Relaxed structures from a DFT study of interstitial Na at the C core of the basal 90° Shockley partial in SiC (P63mc)

They can include metastable forms and reference structures, such as a clean host or a free molecule. Learned potentials proposed many of the starting structures, and made any amorphous part.

The defect in the dipole's cell (C448NaSi448, charge +3), relaxed in r2SCAN:
897
Lattice="19.5527 -20.1928 -1.5565 17.7566 20.1928 1.5522 0 0 12.3107" pbc="T T T"
Si 8.968 -2.397 -0.186
C 8.887 -5.501 -0.067
C 17.568 -17.965 -0.01
Si 19.363 -17.339 -0.004
C 19.449 -15.449 -0.007
Si 15.94 -14.789 -0.01
Si 21.239 -14.822 -0.007
C 15.969 -12.903 -0.011
C 21.281 -12.921 -0.01
Si 14.207 -12.269 -0.012
Si 19.511 -12.286 -0.01
Si 24.849 -12.309 -0.015
C 14.204 -10.398 -0.014
C 19.52 -10.396 -0.011
C 24.864 -10.399 -0.012
Si 12.43 -9.785 -0.016
Si 17.743 -9.765 -0.011
Si 23.082 -9.758 -0.011
Si 28.432 -9.765 -0.014
C 12.412 -7.912 -0.022
C 17.723 -7.873 -0.011
C 23.076 -7.846 -0.009
C 28.441 -7.835 -0.009
Si 8.882 -7.352 -0.038
Si 14.173 -7.281 -0.015
Si 19.492 -7.243 -0.01
Si 24.857 -7.206 -0.008
Si 30.233 -7.214 -0.016
C 14.133 -5.403 -0.012
C 19.441 -5.351 -0.008
C 24.831 -5.29 -0.004
C 30.257 -5.292 -0.02
Si 10.643 -4.888 -0.023
Si 5.396 -4.823 -0.018
Si 15.879 -4.75 -0.009
Si 21.205 -4.711 -0.009
Si 32.077 -4.697 -0.01
Si 26.619 -4.633 0.027
C 10.651 -3.054 -0.015
C 5.468 -2.938 -0.011
C 15.782 -2.856 -0.003
C 21.097 -2.813 -0.011
C 32.155 -2.787 -0.015
Si 13.996 -2.255 -0.002
Si 3.768 -2.245 0.017
Si 19.277 -2.201 -0.006
Si 24.658 -2.133 0.011
Si 30.372 -2.123 -0.027
C 13.798 -0.363 0.02
C 19.076 -0.314 -0.002
C 35.987 -0.305 0
C 26.57 -2.689 0.081
C 4.016 -0.349 0.085
Si 12.001 0.232 0.07
Si 5.871 0.241 0.154
Si 27.199 0.553 0.334
Si 9.405 0.211 1.207
C 8.063 -3.029 1.358
Si 25.064 0.54 1.431
C 8.967 2.101 1.422
C 20.219 -17.98 1.538
Si 22.028 -17.36 1.543
C 22.113 -15.466 1.534
C 16.801 -15.431 1.529
Si 18.582 -14.804 1.53
Si 23.913 -14.849 1.528
C 13.325 -12.88 1.527
C 18.621 -12.911 1.529
C 23.95 -12.94 1.525
Si 16.856 -12.278 1.527
Si 22.175 -12.295 1.528
C 11.55 -10.406 1.524
C 16.859 -10.396 1.526
C 22.19 -10.395 1.528
C 27.539 -10.41 1.525
Si 9.773 -9.803 1.521
Si 15.085 -9.773 1.525
Si 20.408 -9.763 1.529
Si 25.759 -9.759 1.527
C 9.765 -7.94 1.508
C 15.064 -7.891 1.523
C 20.393 -7.862 1.529
C 25.761 -7.835 1.53
Si 11.53 -7.323 1.523
Si 16.826 -7.256 1.527
Si 22.168 -7.23 1.53
Si 27.547 -7.198 1.534
C 6.251 -5.459 1.516
C 11.509 -5.46 1.525
C 16.777 -5.37 1.529
C 22.123 -5.332 1.531
C 27.555 -5.273 1.544
Si 8.024 -4.881 1.454
Si 13.244 -4.787 1.525
Si 18.531 -4.728 1.53
Si 23.894 -4.684 1.533
Si 29.38 -4.668 1.533
C 2.872 -2.874 1.546
C 13.17 -2.893 1.535
C 18.422 -2.833 1.533
C 23.787 -2.784 1.533
C 29.448 -2.763 1.533
Si 6.359 -2.366 1.527
Si 11.397 -2.311 1.521
Si 16.619 -2.218 1.539
Si 21.948 -2.181 1.531
Si 33.106 -2.181 1.531
C 21.715 -0.295 1.529
C 33.336 -0.284 1.512
Si 19.908 0.331 1.539
Si 35.151 0.341 1.533
Si 29.929 0.409 1.513
C 19.738 2.221 1.541
Si 10.755 2.765 1.531
Si 16.169 2.825 1.547
Si 21.476 2.872 1.54
Si 31.86 2.904 1.543
C 5.242 4.698 1.543
C 10.69 4.664 1.536
C 16.077 4.713 1.543
C 21.403 4.752 1.544
C 31.919 4.783 1.543
Si 7.048 5.316 1.52
Si 12.475 5.32 1.543
Si 17.846 5.359 1.543
Si 23.15 5.41 1.549
Si 28.429 5.468 1.546
C 7.074 7.233 1.533
C 12.446 7.228 1.542
C 17.802 7.252 1.543
C 23.122 7.285 1.545
C 28.427 7.326 1.541
Si 10.656 7.855 1.542
Si 16.017 7.872 1.544
Si 21.343 7.891 1.543
Si 26.653 7.923 1.545
C 10.658 9.772 1.544
C 16.007 9.765 1.545
C 21.329 9.766 1.542
C 26.644 9.78 1.536
Si 14.23 10.402 1.546
Si 19.557 10.396 1.544
Si 24.867 10.386 1.538
C 14.248 12.309 1.548
C 19.568 12.286 1.545
C 24.865 12.252 1.534
Si 16.037 12.928 1.548
Si 21.342 12.895 1.542
C 21.379 14.777 1.544
Si 27.655 -2.114 1.593
C 11.157 -0.417 1.586
C 1.321 -0.319 1.558
C 16.408 -0.331 1.556
Si 3.125 0.303 1.58
Si 14.586 0.286 1.58
C 3.337 2.193 1.56
C 14.399 2.179 1.553
C 30.083 2.292 1.554
C 24.923 2.381 1.55
Si 5.163 2.799 1.557
Si 26.668 3.005 1.593
C 26.669 4.849 1.568
C 16.088 14.824 1.55
Si 17.884 15.447 1.551
C 17.99 17.346 1.558
Si 16.243 17.991 1.555
C 28.152 -0.245 1.697
C 6.725 -0.528 1.759
C 8.261 -0.527 2.459
Si 8.801 -2.362 2.899
Si 8.882 -7.341 3.042
C 8.876 -5.48 3.015
Si 10.616 -4.833 3.045
Si 24.688 -2.133 3.044
C 30.775 -0.253 3.021
C 24.419 -0.243 3.004
Si 7.936 2.723 2.981
C 7.952 4.643 3.033
C 17.564 -17.964 3.068
Si 19.359 -17.337 3.073
C 19.446 -15.447 3.07
Si 15.949 -14.777 3.069
Si 21.236 -14.82 3.07
C 15.975 -12.896 3.068
C 21.279 -12.92 3.067
Si 14.209 -12.271 3.067
Si 19.509 -12.286 3.068
Si 24.852 -12.313 3.062
C 14.207 -10.401 3.065
C 19.519 -10.395 3.068
C 24.866 -10.402 3.066
Si 12.433 -9.791 3.062
Si 17.742 -9.766 3.066
Si 23.083 -9.76 3.067
Si 28.432 -9.765 3.066
C 12.419 -7.923 3.056
C 17.721 -7.873 3.066
C 23.077 -7.847 3.068
C 28.441 -7.835 3.074
Si 14.175 -7.282 3.06
Si 19.491 -7.244 3.068
Si 24.858 -7.207 3.069
Si 30.233 -7.214 3.076
C 14.136 -5.404 3.06
C 19.439 -5.352 3.069
C 24.833 -5.292 3.069
C 30.258 -5.293 3.084
Si 5.401 -4.823 3.065
Si 15.878 -4.747 3.068
Si 21.203 -4.712 3.069
Si 32.082 -4.703 3.075
Si 26.621 -4.634 3.073
C 5.484 -2.943 3.073
C 10.571 -2.934 3.05
C 15.777 -2.852 3.074
C 21.092 -2.816 3.07
C 32.169 -2.8 3.08
C 26.575 -2.693 3.071
Si 3.771 -2.252 3.083
Si 13.987 -2.249 3.079
Si 19.273 -2.202 3.073
Si 30.398 -2.13 3.072
C 3.956 -0.352 3.116
C 13.71 -0.365 3.133
C 19.069 -0.315 3.072
C 35.983 -0.303 3.08
Si 0.488 0.323 3.099
Si 17.263 0.313 3.083
Si 22.555 0.365 3.05
Si 32.552 0.374 3.061
C 6.06 2.128 3.074
C 11.67 2.12 3.089
C 17.086 2.204 3.081
C 22.365 2.248 3.079
C 32.7 2.259 3.079
C 27.528 2.375 3.14
Si 13.464 2.785 3.09
Si 18.837 2.847 3.078
Si 24.074 2.939 3.101
Si 34.482 2.877 3.08
Si 29.28 3.006 3.087
C 13.383 4.681 3.082
C 18.75 4.731 3.081
C 24.037 4.803 3.097
C 29.3 4.851 3.081
Si 9.758 5.282 3.071
Si 15.164 5.337 3.083
Si 20.505 5.378 3.082
Si 31.071 5.443 3.081
Si 25.785 5.454 3.103
C 9.758 7.208 3.078
C 15.125 7.239 3.082
C 20.467 7.264 3.082
C 25.773 7.314 3.088
Si 7.976 7.863 3.074
Si 13.336 7.861 3.083
Si 18.686 7.88 3.082
Si 23.995 7.909 3.084
Si 29.312 7.926 3.081
C 13.332 9.767 3.084
C 18.672 9.766 3.082
C 23.984 9.772 3.078
Si 11.554 10.416 3.083
Si 16.898 10.399 3.083
Si 22.21 10.391 3.08
C 11.566 12.341 3.086
C 16.915 12.297 3.085
C 22.214 12.27 3.08
Si 13.364 12.947 3.086
Si 18.696 12.916 3.085
Si 23.988 12.866 3.073
C 18.745 14.807 3.088
C 13.405 14.851 3.087
Si 20.529 15.423 3.087
Si 15.216 15.464 3.089
C 15.315 17.366 3.091
Si 18.896 17.976 3.099
Si 5.749 0.238 3.152
Si 11.832 0.221 3.178
Si 27.852 0.575 3.411
Si 8.323 0.212 4.27
C 8.046 -3.015 4.485
Si 29.991 0.546 4.504
C 8.793 2.077 4.508
C 20.218 -17.979 4.61
Si 22.026 -17.357 4.613
C 22.113 -15.465 4.607
C 16.8 -15.433 4.608
Si 18.582 -14.806 4.609
Si 23.913 -14.849 4.601
C 13.323 -12.886 4.606
C 18.62 -12.912 4.608
C 23.95 -12.94 4.6
Si 16.856 -12.278 4.607
Si 22.175 -12.295 4.605
C 11.55 -10.407 4.601
C 16.859 -10.396 4.606
C 22.19 -10.396 4.606
C 27.538 -10.413 4.602
Si 9.774 -9.804 4.596
Si 15.085 -9.772 4.603
Si 20.409 -9.762 4.606
Si 25.759 -9.759 4.605
C 9.766 -7.942 4.581
C 15.063 -7.889 4.602
C 20.394 -7.861 4.606
C 25.76 -7.834 4.608
Si 11.529 -7.321 4.586
Si 16.826 -7.256 4.604
Si 22.171 -7.227 4.607
Si 27.543 -7.189 4.613
C 6.251 -5.465 4.596
C 11.508 -5.456 4.578
C 16.776 -5.37 4.606
C 22.13 -5.327 4.608
C 27.533 -5.25 4.623
Si 8.014 -4.877 4.55
Si 13.251 -4.8 4.599
Si 18.531 -4.729 4.608
Si 23.906 -4.677 4.607
Si 29.336 -4.62 4.61
C 2.877 -2.867 4.622
C 13.188 -2.918 4.608
C 18.421 -2.834 4.611
C 23.82 -2.768 4.6
C 29.332 -2.637 4.606
Si 11.422 -2.371 4.617
Si 6.365 -2.306 4.607
Si 16.621 -2.219 4.612
Si 21.96 -2.18 4.603
Si 33.118 -2.181 4.611
C 1.342 -0.318 4.645
C 16.422 -0.331 4.619
C 21.721 -0.295 4.585
C 33.341 -0.284 4.608
Si 14.612 0.287 4.631
Si 19.908 0.331 4.603
Si 35.149 0.341 4.619
Si 25.12 0.399 4.59
C 3.357 2.188 4.64
C 14.413 2.18 4.62
C 19.735 2.22 4.616
C 24.964 2.288 4.628
C 30.132 2.386 4.621
Si 10.688 2.687 4.596
Si 5.192 2.783 4.633
Si 16.176 2.827 4.618
Si 21.471 2.872 4.616
Si 31.892 2.944 4.62
C 10.657 4.618 4.614
C 5.251 4.686 4.621
C 16.08 4.714 4.619
C 21.401 4.752 4.62
C 26.666 4.837 4.644
C 31.936 4.809 4.62
Si 7.059 5.296 4.593
Si 12.457 5.297 4.617
Si 17.847 5.36 4.619
Si 23.144 5.422 4.625
Si 28.428 5.457 4.629
C 7.078 7.221 4.608
C 12.438 7.215 4.62
C 17.803 7.252 4.62
C 23.119 7.291 4.622
C 28.428 7.319 4.621
Si 10.654 7.854 4.617
Si 16.017 7.872 4.62
Si 21.341 7.893 4.621
Si 26.653 7.921 4.623
C 10.658 9.771 4.621
C 16.008 9.766 4.622
C 21.328 9.768 4.619
C 26.644 9.778 4.614
Si 14.23 10.403 4.622
Si 19.556 10.397 4.621
Si 24.868 10.387 4.616
C 14.248 12.311 4.624
C 19.568 12.286 4.623
C 24.866 12.255 4.611
Si 16.037 12.928 4.624
Si 21.342 12.896 4.62
C 16.088 14.825 4.627
C 21.381 14.777 4.622
Si 17.884 15.448 4.628
C 17.989 17.348 4.635
Si 16.241 17.992 4.633
Si 27.392 -2.085 4.662
C 6.587 -0.408 4.691
Si 3.163 0.298 4.671
Si 26.668 2.986 4.667
C 11.039 -0.539 4.822
C 26.902 -0.237 4.763
C 9.492 -0.581 5.454
Si 8.969 -2.417 5.953
C 17.568 -17.965 6.145
Si 19.364 -17.339 6.15
C 19.449 -15.449 6.148
Si 15.939 -14.789 6.146
Si 21.239 -14.822 6.148
C 15.969 -12.903 6.145
C 21.281 -12.922 6.145
Si 14.207 -12.269 6.143
Si 19.511 -12.286 6.145
Si 24.849 -12.311 6.139
C 14.205 -10.398 6.142
C 19.52 -10.396 6.145
C 24.864 -10.401 6.143
Si 12.43 -9.786 6.14
Si 17.743 -9.765 6.144
Si 23.083 -9.759 6.145
Si 28.432 -9.766 6.141
C 12.412 -7.913 6.134
C 17.723 -7.873 6.143
C 23.076 -7.847 6.146
C 28.441 -7.836 6.147
Si 8.882 -7.353 6.118
Si 14.173 -7.282 6.141
Si 19.492 -7.243 6.145
Si 24.857 -7.206 6.147
Si 30.233 -7.214 6.14
C 8.888 -5.503 6.089
C 14.133 -5.404 6.143
C 19.441 -5.352 6.146
C 30.257 -5.292 6.136
Si 10.645 -4.892 6.132
Si 5.4 -4.818 6.132
Si 15.88 -4.751 6.146
Si 21.205 -4.711 6.145
Si 32.077 -4.697 6.145
C 10.655 -3.058 6.14
C 5.477 -2.931 6.133
C 21.097 -2.813 6.143
C 32.154 -2.787 6.141
Si 19.277 -2.201 6.147
Si 30.372 -2.123 6.129
C 19.078 -0.314 6.149
C 24.279 -0.261 6.107
C 30.637 -0.225 6.085
Si 22.506 0.361 6.134
Si 32.501 0.377 6.13
C 11.708 2.12 6.132
Si 7.945 2.727 6.092
Si 13.485 2.798 6.147
Si 24.071 2.941 6.15
C 7.957 4.644 6.131
Si 9.759 5.286 6.144
Si 7.976 7.862 6.149
C 24.831 -5.29 6.151
Si 26.619 -4.633 6.182
C 15.784 -2.858 6.153
C 26.57 -2.689 6.236
Si 13.999 -2.258 6.152
Si 3.776 -2.242 6.165
Si 24.658 -2.132 6.166
C 13.804 -0.367 6.176
C 4.038 -0.348 6.228
C 35.988 -0.305 6.154
Si 12.01 0.228 6.211
Si 0.483 0.324 6.17
Si 17.266 0.312 6.156
C 6.091 2.138 6.19
C 17.084 2.204 6.159
C 22.358 2.248 6.152
C 32.692 2.258 6.157
C 27.517 2.359 6.217
Si 18.838 2.845 6.157
Si 34.479 2.874 6.16
Si 29.272 2.963 6.176
C 13.39 4.688 6.157
C 18.75 4.73 6.158
C 24.035 4.803 6.158
C 29.294 4.825 6.167
Si 15.17 5.342 6.156
Si 20.506 5.378 6.159
Si 31.065 5.434 6.16
Si 25.785 5.452 6.176
C 9.759 7.209 6.155
C 15.128 7.241 6.159
C 20.467 7.263 6.16
C 25.773 7.313 6.164
Si 13.338 7.861 6.156
Si 18.686 7.881 6.159
Si 23.995 7.908 6.161
Si 29.312 7.927 6.158
C 13.334 9.765 6.159
C 18.672 9.766 6.16
C 23.984 9.771 6.156
Si 11.556 10.411 6.16
Si 16.899 10.4 6.16
Si 22.21 10.391 6.158
C 11.572 12.33 6.164
C 16.915 12.298 6.163
C 22.214 12.269 6.158
Si 13.367 12.944 6.165
Si 18.696 12.917 6.162
Si 23.988 12.863 6.151
C 13.411 14.847 6.168
C 18.746 14.808 6.165
Si 20.531 15.427 6.164
Si 15.219 15.462 6.167
C 15.321 17.364 6.171
Si 18.9 17.977 6.177
Si 5.911 0.241 6.276
Si 27.198 0.552 6.491
Si 9.356 0.146 7.221
C 8.061 -3.027 7.509
Si 8.024 -4.88 7.609
Si 25.064 0.54 7.585
C 8.977 2.084 7.559
Si 10.785 2.78 7.641
C 20.22 -17.981 7.692
Si 22.029 -17.361 7.695
C 22.114 -15.467 7.688
C 16.802 -15.431 7.684
Si 23.914 -14.851 7.682
Si 18.582 -14.805 7.685
C 13.325 -12.88 7.683
C 18.621 -12.912 7.684
C 23.951 -12.941 7.68
Si 16.856 -12.278 7.683
Si 22.176 -12.296 7.683
C 11.549 -10.406 7.68
C 16.86 -10.396 7.682
C 22.19 -10.396 7.684
C 27.539 -10.412 7.68
Si 9.773 -9.803 7.677
Si 15.085 -9.773 7.681
Si 20.408 -9.763 7.684
Si 25.759 -9.76 7.682
C 9.764 -7.939 7.664
C 15.065 -7.891 7.679
C 20.393 -7.863 7.684
C 25.761 -7.836 7.685
Si 11.53 -7.323 7.679
Si 16.828 -7.258 7.682
Si 22.168 -7.23 7.685
Si 27.547 -7.198 7.69
C 6.251 -5.457 7.669
C 11.509 -5.46 7.682
C 16.779 -5.373 7.683
C 22.123 -5.332 7.686
C 27.555 -5.273 7.7
Si 13.245 -4.791 7.681
Si 18.534 -4.73 7.685
Si 23.894 -4.684 7.688
Si 29.38 -4.668 7.688
C 2.874 -2.873 7.696
C 13.174 -2.897 7.693
C 18.428 -2.834 7.687
C 23.787 -2.784 7.688
C 29.448 -2.763 7.688
Si 6.353 -2.369 7.676
Si 11.4 -2.319 7.676
Si 16.628 -2.222 7.69
Si 21.948 -2.182 7.686
Si 33.106 -2.181 7.686
Si 27.655 -2.114 7.749
C 11.17 -0.415 7.738
C 1.324 -0.319 7.707
C 16.429 -0.333 7.704
C 21.714 -0.295 7.683
C 33.336 -0.284 7.667
Si 3.129 0.301 7.721
Si 14.627 0.288 7.709
Si 19.908 0.33 7.692
Si 35.152 0.341 7.688
Si 29.929 0.409 7.669
C 3.338 2.192 7.709
C 14.405 2.178 7.701
C 19.738 2.221 7.695
C 30.083 2.292 7.71
C 24.923 2.381 7.706
Si 5.164 2.797 7.7
Si 16.176 2.828 7.698
Si 21.475 2.872 7.695
Si 31.86 2.904 7.699
Si 26.667 3.005 7.748
C 5.243 4.695 7.696
C 10.695 4.665 7.688
C 16.079 4.715 7.697
C 21.403 4.751 7.699
C 26.669 4.849 7.724
C 31.919 4.783 7.699
Si 7.05 5.311 7.666
Si 12.482 5.324 7.695
Si 17.848 5.36 7.697
Si 23.149 5.41 7.704
Si 28.429 5.468 7.701
C 7.075 7.229 7.685
C 12.447 7.229 7.698
C 17.803 7.252 7.698
C 23.122 7.285 7.7
C 28.427 7.326 7.697
Si 10.656 7.854 7.695
Si 16.018 7.873 7.698
Si 21.343 7.891 7.698
Si 26.653 7.923 7.701
C 10.658 9.77 7.699
C 16.008 9.766 7.699
C 21.329 9.766 7.697
C 26.645 9.78 7.691
Si 14.23 10.402 7.699
Si 19.557 10.397 7.699
Si 24.867 10.386 7.694
C 14.248 12.309 7.703
C 19.568 12.287 7.7
C 24.865 12.252 7.689
Si 16.037 12.928 7.702
Si 21.343 12.897 7.697
C 16.088 14.824 7.705
C 21.382 14.779 7.698
Si 17.884 15.447 7.705
C 17.99 17.346 7.712
Si 16.243 17.991 7.71
C 6.715 -0.533 7.913
C 28.152 -0.245 7.853
C 8.224 -0.525 8.614
Si 8.789 -2.359 9.057
Si 7.888 2.737 9.147
C 17.565 -17.964 9.224
Si 19.36 -17.338 9.228
C 19.447 -15.448 9.225
Si 15.949 -14.777 9.224
Si 21.237 -14.821 9.225
C 15.975 -12.896 9.223
C 21.28 -12.921 9.222
Si 14.209 -12.271 9.223
Si 19.51 -12.287 9.223
Si 24.851 -12.313 9.217
C 14.207 -10.401 9.221
C 19.52 -10.396 9.223
C 24.865 -10.401 9.221
Si 12.433 -9.79 9.218
Si 17.742 -9.766 9.222
Si 23.083 -9.759 9.222
Si 28.432 -9.765 9.221
C 12.419 -7.923 9.212
C 17.722 -7.874 9.222
C 23.077 -7.847 9.223
C 28.44 -7.835 9.229
Si 8.881 -7.338 9.198
Si 14.176 -7.283 9.216
Si 19.491 -7.244 9.223
Si 24.858 -7.207 9.224
Si 30.233 -7.214 9.231
C 8.874 -5.476 9.173
C 14.138 -5.404 9.216
C 19.44 -5.353 9.225
C 24.833 -5.292 9.224
C 30.258 -5.293 9.239
Si 5.398 -4.827 9.218
Si 10.614 -4.83 9.201
Si 15.885 -4.754 9.223
Si 21.204 -4.713 9.225
Si 32.082 -4.703 9.231
Si 26.621 -4.634 9.228
C 5.477 -2.949 9.224
C 10.565 -2.928 9.206
C 15.793 -2.861 9.229
C 21.093 -2.816 9.226
C 32.169 -2.8 9.236
C 26.575 -2.693 9.226
Si 3.764 -2.255 9.235
Si 14.012 -2.278 9.233
Si 19.276 -2.203 9.228
Si 24.687 -2.133 9.199
Si 30.398 -2.13 9.227
C 19.073 -0.316 9.228
C 30.776 -0.252 9.176
C 35.985 -0.303 9.234
C 24.418 -0.243 9.159
Si 17.272 0.313 9.239
Si 22.554 0.365 9.206
Si 32.552 0.374 9.216
C 6.04 2.124 9.229
C 17.087 2.205 9.236
C 22.364 2.248 9.235
C 32.701 2.258 9.234
Si 13.497 2.805 9.245
Si 18.839 2.847 9.233
Si 34.483 2.877 9.235
Si 29.28 3.006 9.242
C 7.949 4.645 9.187
C 13.394 4.693 9.238
C 18.75 4.732 9.236
C 29.3 4.851 9.237
Si 9.757 5.283 9.22
Si 15.173 5.345 9.238
Si 20.506 5.379 9.237
Si 31.071 5.443 9.237
C 9.758 7.206 9.233
C 15.129 7.244 9.238
C 20.467 7.264 9.237
C 25.773 7.314 9.243
Si 7.976 7.862 9.228
Si 13.339 7.865 9.237
Si 18.686 7.881 9.237
Si 23.995 7.909 9.239
Si 29.312 7.926 9.236
C 13.333 9.769 9.239
C 18.673 9.766 9.237
C 23.984 9.772 9.234
Si 11.553 10.416 9.238
Si 16.899 10.4 9.238
Si 22.21 10.392 9.235
C 11.566 12.341 9.241
C 16.915 12.298 9.24
C 22.214 12.271 9.235
Si 13.364 12.947 9.241
Si 18.696 12.916 9.24
Si 23.987 12.867 9.227
C 18.745 14.807 9.243
C 13.405 14.851 9.242
Si 20.53 15.423 9.239
Si 15.216 15.464 9.244
C 15.315 17.366 9.246
C 3.938 -0.354 9.266
C 13.807 -0.389 9.278
Si 5.718 0.233 9.289
Si 12.043 0.175 9.298
Si 0.491 0.322 9.252
C 11.725 2.13 9.253
C 27.528 2.375 9.295
Si 24.074 2.939 9.256
C 24.036 4.803 9.252
Si 25.785 5.454 9.258
Si 18.897 17.976 9.251
Na 9.904 0.879 9.354
Si 27.851 0.575 9.566
Si 8.152 0.174 10.58
C 9.765 -7.941 10.736
Si 11.529 -7.32 10.742
C 11.507 -5.453 10.733
Si 8.014 -4.87 10.709
C 8.04 -3.003 10.651
C 21.72 -0.295 10.742
Si 25.12 0.399 10.744
Si 29.991 0.546 10.659
C 8.718 2.103 10.708
C 20.217 -17.979 10.767
Si 22.025 -17.358 10.773
C 22.112 -15.465 10.763
C 16.8 -15.433 10.763
Si 18.582 -14.806 10.765
Si 23.912 -14.848 10.758
C 13.323 -12.885 10.762
C 18.621 -12.912 10.763
C 23.95 -12.939 10.756
Si 16.857 -12.278 10.762
Si 22.175 -12.295 10.76
C 11.55 -10.406 10.757
C 16.86 -10.396 10.761
C 22.19 -10.395 10.761
C 27.537 -10.411 10.757
Si 9.774 -9.803 10.751
Si 15.085 -9.772 10.759
Si 20.409 -9.762 10.761
Si 25.758 -9.758 10.76
C 15.064 -7.889 10.758
C 20.394 -7.861 10.762
C 25.76 -7.833 10.763
Si 16.827 -7.258 10.761
Si 22.171 -7.227 10.762
Si 27.542 -7.189 10.768
C 6.25 -5.463 10.752
C 16.778 -5.372 10.763
C 22.13 -5.327 10.763
C 27.533 -5.25 10.778
Si 13.251 -4.799 10.755
Si 18.533 -4.73 10.764
Si 23.906 -4.677 10.762
Si 29.336 -4.62 10.765
C 2.876 -2.868 10.779
C 13.188 -2.914 10.76
C 18.425 -2.835 10.767
C 23.82 -2.768 10.755
C 29.333 -2.637 10.761
Si 11.416 -2.369 10.776
Si 6.34 -2.336 10.769
Si 16.628 -2.222 10.772
Si 21.96 -2.18 10.759
Si 33.118 -2.181 10.766
Si 27.391 -2.085 10.817
C 1.337 -0.319 10.801
C 16.437 -0.332 10.78
C 33.342 -0.285 10.763
Si 3.154 0.296 10.829
Si 14.643 0.291 10.807
Si 19.907 0.331 10.761
Si 35.151 0.34 10.774
C 3.351 2.186 10.796
C 14.42 2.181 10.781
C 19.734 2.22 10.772
C 24.964 2.288 10.783
C 30.132 2.386 10.777
Si 5.18 2.783 10.795
Si 10.747 2.759 10.815
Si 16.183 2.83 10.778
Si 21.47 2.872 10.772
Si 31.893 2.944 10.776
Si 26.668 2.986 10.822
C 10.665 4.646 10.775
C 5.25 4.685 10.777
C 16.083 4.717 10.776
C 21.401 4.752 10.776
C 26.666 4.837 10.799
C 31.936 4.809 10.775
Si 7.055 5.3 10.753
Si 12.473 5.314 10.775
Si 17.85 5.361 10.776
Si 23.144 5.422 10.78
Si 28.428 5.457 10.784
C 7.078 7.222 10.764
C 12.441 7.223 10.775
C 17.805 7.253 10.776
C 23.119 7.292 10.778
C 28.427 7.32 10.777
Si 10.654 7.855 10.773
Si 16.019 7.874 10.776
Si 21.341 7.894 10.776
Si 26.653 7.921 10.779
C 10.657 9.771 10.776
C 16.008 9.767 10.777
C 21.328 9.768 10.775
C 26.644 9.778 10.769
Si 14.231 10.404 10.777
Si 19.556 10.397 10.777
Si 24.868 10.388 10.771
C 14.248 12.312 10.779
C 19.567 12.286 10.778
C 24.866 12.257 10.766
Si 16.038 12.929 10.779
Si 21.341 12.895 10.775
C 16.088 14.825 10.782
C 21.379 14.776 10.777
Si 17.884 15.448 10.782
C 17.991 17.348 10.789
Si 16.242 17.991 10.787
C 6.48 -0.44 10.865
C 26.902 -0.238 10.917
C 11.065 -0.534 10.976
C 9.46 -0.551 11.668
C 30.638 -0.225 12.24
C 24.28 -0.261 12.263
Si 0.482 0.324 12.329
Si 17.264 0.312 12.324
Si 22.506 0.361 12.291
Si 32.502 0.377 12.285
C 11.711 2.132 12.32
C 17.084 2.204 12.319
C 22.358 2.248 12.308
C 32.692 2.258 12.312
Si 7.923 2.745 12.281
Si 13.491 2.802 12.316
Si 18.838 2.845 12.315
Si 24.072 2.941 12.305
Si 34.48 2.874 12.316
Si 29.272 2.963 12.331
C 7.95 4.657 12.295
C 13.393 4.692 12.313
C 18.75 4.73 12.315
C 24.035 4.803 12.313
C 29.294 4.825 12.322
Si 9.755 5.296 12.315
Si 15.172 5.344 12.314
Si 20.506 5.378 12.315
Si 31.065 5.434 12.316
Si 25.785 5.452 12.331
C 9.758 7.214 12.312
C 15.129 7.242 12.314
C 20.467 7.263 12.315
C 25.772 7.313 12.32
Si 7.974 7.864 12.307
Si 13.339 7.863 12.315
Si 18.686 7.881 12.316
Si 23.995 7.908 12.316
Si 29.312 7.927 12.313
C 13.335 9.766 12.315
C 18.672 9.766 12.316
C 23.984 9.772 12.311
Si 11.555 10.411 12.316
Si 16.898 10.4 12.317
Si 22.21 10.391 12.313
C 11.572 12.33 12.319
C 16.915 12.298 12.318
C 22.214 12.27 12.313
Si 13.367 12.944 12.32
Si 18.696 12.917 12.318
Si 23.988 12.864 12.307
C 13.411 14.847 12.323
C 18.745 14.808 12.32
Si 20.53 15.425 12.32
Si 15.219 15.462 12.322
C 15.322 17.364 12.326
Si 18.898 17.976 12.333
C 6.074 2.137 12.353
C 27.518 2.359 12.372
